Tetragonal Ca2AgGaSe4 from first principles

This crystal was derived from Mg2AgGaSe4 (I-42m; itself a constructed crystal) by replacing Mg by Ca.

The geometry is from HSE06 (our DFT code, 420 eV cutoff) under symmetry constraints. Single-point runs followed with MS2 (GPAW). Values from r2SCAN (our DFT code) and the machine-learned potential PET-OMat-S follow a separate relaxation.

Computing times, on virtual CPUs of a shared Intel Xeon server
Method | k-points | One run
HSE06 (our DFT code) | 4×4×4 | 4.7 min on 2 CPUs
r2SCAN (our DFT code) | 6×6×6 | 3.8 min on 1 CPU
MS2 (GPAW) | 6×6×6 | not given
DD-PBE0 (VASP) | 3×3×3 | not given
PET-OMat-S | n/a | under 1 s on 1 CPU
One run is the wall time to compute the 8-atom cell from scratch, at fixed geometry with those k-points, plus any analysis of its bands, orbitals and charges, which differs between methods. One run of DD-PBE0 (VASP) leaves out the run for its permittivity. Semilocal runs correct the energies, forces and stresses of HSE06 (our DFT code) for a coarse k-mesh, and a single run's time leaves them out.

The crystal is tetragonal (I-42m). Its primitive cell in POSCAR format:
Ca2AgGaSe4
1.0
-3.1588 3.1588 6.0735
3.1588 -3.1588 6.0735
3.1588 3.1588 -6.0735
Ca Ga Se Ag
2 1 4 1
Direct
0.25 0.75 0.5
0.75 0.25 0.5
0.5 0.5 0
0.1634 0.6187 0
0.3813 0.3813 0.5447
0.6187 0.1634 0
0.8366 0.8366 0.4553
0 0 0

Ca has 4 Se at 2.82 Å; Ga has 4 Se at 2.43 Å; Ag has 4 Se at 2.77 Å.

Property | HSE06 | r2SCAN | PET-OMat-S | MS2
Band gap (eV) | 2.30 | 1.75 | n/a | 1.59
Formation energy (eV/atom) | −1.227 | −1.243 | −1.082 | n/a
Volume per atom (Å³) | 30.30 | 29.98 | 30.71 | n/a
Bulk modulus (GPa) | 40 | 42 | 38 | n/a
Harmonic-mean electron mass (m_e) | 0.224 | 0.228 | n/a | 0.222
Harmonic-mean hole mass (m_e) | 2.10 | 2.14 | n/a | n/a
Shear modulus (GPa) | 7 | 6 | 7 | n/a
Debye temperature from elasticity (K) | 146 | 128 | 143 | n/a

In HSE06 the gap is indirect.

At 0 K, PBEsol in our DFT code finds almost no stiffness against one strain.